Monoclinic Hf4Co3Au from first principles

This crystal was modelled from Hf4Pt3Pd (Pm; itself a constructed crystal) by replacing Pd by Au, then replacing Pt by Co.

How was it computed?
Structure relaxed by r2SCAN in a DFT program. Relaxed separately: the hybrid HSE06, PBEsol and the machine-learned potential SevenNet-l3i5.

Computing times, on virtual CPUs of a shared AMD EPYC server
Method | k-points | One run
r2SCAN | 7×8×6 | 3.6 min on 1 CPU
PBEsol | 7×8×6 | 2.4 min on 1 CPU
r2SCAN+rVV10 | 7×8×6 | 2.7 min on 1 CPU
HSE06 | 6×7×5 | 2.1 min on 6 CPUs
HISS | 6×7×5 | 2 min on 6 CPUs
SevenNet-l3i5 | n/a | under 1 s on 1 CPU
One run is the wall time to compute the 8-atom cell from scratch, at fixed geometry with those k-points, plus any analysis of its bands, orbitals and charges, which differs between methods.

The properties listed below are for a state with no moment on Co. HSE06 tends to make a metal's bands too wide and its moments too large, so a GGA is often nearer to measurement. The density of states is a broadened average over interpolated bands, and can be 20% or more from the value at the Fermi level itself.

Where are the atoms?
The crystal is monoclinic (Pm). Its primitive cell in POSCAR format:
Hf4Co3Au
1.0
5.2251 0 -0.0494
0 4.0995 0
-2.0505 0 6.257
Au Hf Co
1 4 3
Direct
0.45 0 0.8588
0.0142 0 0.0145
0.9908 0 0.4902
0.5751 0.5 0.6234
0.5725 0.5 0.162
0.4582 0 0.3638
0.0973 0.5 0.775
0.1069 0.5 0.2773

What is known of its stability?
At 0 K, SevenNet-l3i5 finds it unstable, with imaginary vibration in a supercell of 64 atoms (down to 30i cm⁻¹).

What does the calculation predict?
Formation energy (eV/atom): r2SCAN gives −0.312, HSE06 gives −0.157, PBEsol gives −0.414, SevenNet-l3i5 gives −0.410
Volume per atom (Å³): r2SCAN gives 16.70, HSE06 gives 16.69, PBEsol gives 16.41, SevenNet-l3i5 gives 17.11
Bulk modulus (GPa): SevenNet-l3i5 gives 128
Density of states at E_F (states/eV per atom): r2SCAN gives 0.69, HSE06 gives 0.55, PBEsol gives 0.70

It has no band gap in r2SCAN, and the states at the Fermi level are mainly Hf d and Co d. It has none in HSE06 or HISS either.